Relaxed surfaces of CsKAgNbS4 (C2/c)

Miller indices refer to the conventional cell with roughly a = 5.9 Å, b = 23.3 Å, c = 7.5 Å, beta = 116.2°. A slab's termination, or an adsorbate's site, needn't be the most stable one. Unless it was free, the lattice is the bulk crystal's, which may come from another functional.

A (010) slab (2 Ag, 2 Cs, 2 K, 2 Nb and 8 S atoms), relaxed in r2SCAN+rVV10:
16
Lattice="5.9413 0 0 -2.6061 6.7512 0 0 0 25.464" pbc="T T F"
Cs 0.834 1.688 8.266
S 3.822 3.711 8.675
S 1.181 6.416 8.675
Nb 2.501 5.063 9.972
Ag -0.469 5.063 10.09
S 1.254 3.681 11.316
S -2.193 6.446 11.316
K 3.804 1.688 11.453
K 2.501 5.063 14.011
S 2.557 0.305 14.148
S -0.89 3.07 14.148
Ag 0.834 1.688 15.374
Nb 3.804 1.688 15.492
S 5.125 0.335 16.789
S 2.484 3.041 16.789
Cs -0.469 5.063 17.199

A (010) slab (2 Ag, 2 Cs, 2 K, 2 Nb and 8 S atoms), relaxed in r2SCAN+rVV10:
16
Lattice="5.9413 0 0 -2.6061 6.7512 0 0 0 25.4309" pbc="T T F"
S 2.517 0.307 8.275
S -0.849 3.069 8.275
K 2.501 5.063 8.272
Ag 0.834 1.688 9.585
Nb 3.804 1.688 9.569
S 5.087 0.333 10.918
S 2.522 3.042 10.918
Cs -0.469 5.063 11.451
Cs 3.804 1.688 13.98
S 0.814 3.709 14.513
S -1.752 6.418 14.513
Ag 2.501 5.063 15.846
Nb -0.469 5.063 15.862
K 0.834 1.688 17.158
S 4.184 3.682 17.156
S 0.819 6.445 17.156

A (021) slab (4 Ag, 4 Cs, 4 K, 4 Nb and 16 S atoms), relaxed in r2SCAN+rVV10 with the first 10 atoms held:
32
Lattice="5.9413 0 0 0.3646 13.4711 0 0 0 26.4495" pbc="T T F"
S 1.559 5.057 10.893
S 3.227 9.821 12.035
S 4.121 2.778 12.257
Cs 4.534 6.5 12.409
K 3.231 13.221 12.417
K 1.563 3.697 14.032
Cs 6.201 10.418 14.041
S 0.308 0.669 14.192
S 1.567 7.096 14.414
S 3.235 11.86 15.556
Cs 2.775 7.098 8.344
S 3.286 10.926 8.394
K 4.548 0.43 8.489
S 4.204 3.774 8.581
S 5.798 8.484 9.7
S 1.649 1.39 9.846
Ag 1.565 10.35 10.169
Nb 4.533 10.331 10.214
Ag 5.856 3.173 10.441
Nb 2.881 3.252 10.375
S 5.83 12.111 10.861
S 4.905 4.807 15.589
Ag 4.515 0.273 16.008
Nb 1.548 0.195 16.074
Nb 0.261 6.587 16.236
Ag 3.229 6.568 16.28
S 2.78 2.056 16.603
S 4.937 8.433 16.749
S 0.59 13.143 17.869
K 5.823 3.017 17.961
S 1.508 5.992 18.056
Cs 2.018 9.82 18.105

A (041) slab (6 Ag, 6 Cs, 6 K, 6 Nb and 24 S atoms), relaxed in r2SCAN+rVV10 with the first 20 atoms held:
48
Lattice="5.9413 0 0 -2.2414 17.8384 0 0 0 30.8872" pbc="T T F"
S 4.173 6.768 12.602
K 3.231 17.011 13.121
K 4.169 3.43 13.354
S 3.227 13.673 13.874
S 1.559 8.798 14.355
S 2.914 0.622 14.497
Ag -0.105 6.867 14.54
Nb 2.866 6.916 14.482
S 1.611 5.004 14.588
Cs 4.534 10.657 15.315
Cs 0.26 14.894 15.573
Ag 1.198 0.846 16.347
S 5.424 2.709 16.3
Nb 4.169 0.796 16.405
S 4.121 7.091 16.39
S 3.235 16.753 16.532
S 1.567 11.878 17.014
K 2.866 4.282 17.533
K 1.563 8.541 17.766
S 2.862 0.945 18.285
S 0.87 1.647 8.263
K -1.034 16.359 9.132
S 4.141 3.646 10.041
Nb 5.465 1.76 10.079
S 3.296 13.49 10.078
Ag 2.513 1.682 10.199
S 2.007 17.652 10.188
Cs 1.192 5.28 10.94
Cs 2.817 9.979 11.29
Ag 1.571 13.58 11.931
S 0.759 1.925 12.029
Nb -1.401 13.554 11.991
S -0.116 15.45 12.007
S -0.125 11.643 12.126
S -1.023 13.908 18.761
S 0.335 5.788 18.858
S -1.031 10.101 18.88
Nb 0.253 11.997 18.897
Ag 3.223 11.972 18.956
Cs 1.977 15.572 19.597
Cs -0.098 2.432 19.947
Ag 4.522 6.031 20.688
S 2.787 7.9 20.699
S 2.894 4.067 20.846
Nb 1.57 5.953 20.808
S 1.497 12.062 20.81
K -0.113 9.192 21.756
S 0.224 6.066 22.624

A (061) slab (8 Ag, 8 Cs, 8 K, 8 Nb and 32 S atoms), relaxed in r2SCAN+rVV10 with the first 44 atoms held:
64
Lattice="5.9413 0 0 1.0939 23.3689 0 0 0 33.1638" pbc="T T F"
S 3.183 22.422 12.587
K 4.169 5.057 12.927
S 1.559 10.517 12.896
Cs 6.201 16.733 12.941
Ag 4.898 20.602 12.986
Nb 1.928 20.564 13.052
Nb 2.866 8.693 13.376
Ag 5.837 8.655 13.442
K 5.472 0.831 13.502
Cs 4.534 12.524 13.487
S 3.235 18.74 13.533
S 1.611 6.834 13.841
S 2.914 2.514 14.579
S 1.567 14.043 14.926
S 6.562 21.065 14.871
S 4.121 9.224 15.217
S 5.424 4.905 15.955
K 1.563 10.908 16.294
S 4.894 16.368 16.264
Cs 3.595 22.584 16.309
Nb 4.169 3.046 16.42
Ag 1.198 3.084 16.354
Nb 6.201 14.544 16.744
Ag 3.231 14.506 16.81
S 5.476 1.222 16.9
K 2.866 6.682 16.869
Cs 1.928 18.375 16.855
S 4.946 12.686 17.209
S 6.249 8.366 17.947
S 2.862 3.547 18.238
S 4.902 19.894 18.293
S 1.515 15.076 18.584
S 2.818 10.756 19.323
S 2.288 22.219 19.631
Cs 5.837 5.067 19.677
Ag 4.534 8.935 19.722
K 4.898 16.759 19.662
Nb 1.563 8.897 19.788
Nb 3.595 20.395 20.112
Cs 4.169 0.857 20.223
K 6.201 12.533 20.237
Ag 6.566 20.357 20.178
S 2.87 7.073 20.268
S 2.34 18.537 20.576
S 0.87 2.367 8.265
S 4.15 4.665 9.64
K 2.239 22.823 9.655
Nb 5.473 2.827 10.036
Ag 2.517 2.771 10.15
Cs 1.206 6.531 10.135
S 4.252 0.933 10.508
S 6.617 20.066 11.207
S 4.177 8.182 11.573
S 0.771 3.353 11.918
S 3.658 14.237 21.246
S 6.193 9.408 21.591
S 4.847 20.893 21.956
S 6.118 16.657 22.656
Cs 3.223 11.06 23.029
Ag 1.912 14.819 23.014
Nb 4.897 14.764 23.128
S 6.22 12.925 23.524
K 3.284 18.136 23.508
S 3.56 15.223 24.899

A (061) slab (8 Ag, 8 Cs, 8 K, 8 Nb and 32 S atoms), relaxed in r2SCAN+rVV10 with the first 28 atoms held:
64
Lattice="5.9413 0 0 1.0939 23.3689 0 0 0 30.4881" pbc="T T F"
S 3.547 22.458 12.933
S 1.924 10.553 13.242
K 4.534 5.093 13.273
Cs 6.566 16.769 13.287
Ag 5.263 20.638 13.332
Nb 2.292 20.6 13.398
Nb 3.231 8.729 13.722
K 5.837 0.867 13.848
Ag 6.201 8.691 13.788
Cs 4.898 12.56 13.833
S 3.599 18.776 13.879
S 1.976 6.871 14.187
S 3.279 2.551 14.926
S 6.927 21.101 15.217
S 1.932 14.079 15.272
S 4.486 9.261 15.563
S 5.789 4.941 16.301
K 1.928 10.944 16.64
S 5.259 16.404 16.61
Ag 1.563 3.12 16.7
Cs 3.96 22.62 16.655
Nb 4.534 3.082 16.766
Nb 6.566 14.58 17.09
S 5.841 1.258 17.246
K 3.231 6.718 17.215
Ag 3.595 14.542 17.156
Cs 2.292 18.411 17.201
S 5.311 12.722 17.555
S 3.619 14.257 8.287
S 1.201 2.43 8.587
S 6.204 16.603 9.705
S 4.487 4.712 9.984
Cs 3.165 11.101 9.952
K 2.584 22.918 10
Ag 1.926 14.711 10.09
Nb 4.914 14.732 10.077
Nb 5.807 2.865 10.364
Ag 2.855 2.812 10.47
Cs 1.541 6.493 10.546
K 3.311 18.048 10.517
S 6.169 12.868 10.581
S 4.586 0.969 10.826
S 1.05 20.148 11.514
S 4.53 8.269 11.873
S 3.628 15.196 11.947
S 1.111 3.371 12.245
S 0.712 8.441 18.243
S 5.231 19.984 18.541
S 3.234 3.542 18.615
S 1.867 15.033 18.974
S 3.178 10.842 19.662
Cs 0.282 5.319 19.942
S 2.689 22.312 19.907
Ag 4.909 8.999 20.019
K 5.547 17.132 19.971
Nb 1.957 8.947 20.124
Nb 3.944 20.448 20.411
Ag 0.991 20.469 20.398
Cs 4.6 0.71 20.536
S 3.278 7.1 20.504
K 6.274 12.262 20.488
S 2.654 18.577 20.783
S 0.622 9.382 21.901
S 5.239 20.924 22.201

A (010) slab (4 Ag, 4 Cs, 4 K, 4 Nb and 16 S atoms), relaxed in r2SCAN+rVV10 with the first 16 atoms held:
32
Lattice="5.9413 0 0 -2.6061 6.7512 0 0 0 37.1212" pbc="T T F"
K 2.501 5.063 14.035
S 2.55 0.309 14.13
S -0.882 3.067 14.13
Ag 0.834 1.688 15.383
Nb 3.804 1.688 15.46
S 5.111 0.347 16.786
S 2.497 3.029 16.786
Cs -0.469 5.063 17.274
Cs 3.804 1.688 19.847
S 0.838 3.722 20.336
S -1.776 6.405 20.336
Nb -0.469 5.063 21.662
Ag 2.501 5.063 21.738
S 4.217 3.685 22.992
S 0.786 6.442 22.992
K 0.834 1.688 23.086
Cs 0.834 1.688 8.277
S 3.823 3.713 8.684
S 1.18 6.414 8.684
Nb 2.501 5.063 9.982
Ag -0.469 5.063 10.103
S 1.257 3.68 11.327
S -2.195 6.446 11.327
K 3.804 1.688 11.442
K -0.469 5.063 25.68
S 5.53 0.305 25.794
S 2.079 3.071 25.794
Ag 3.804 1.688 27.018
Nb 0.834 1.688 27.139
S 2.156 0.337 28.438
S -0.488 3.038 28.438
Cs 2.501 5.063 28.844
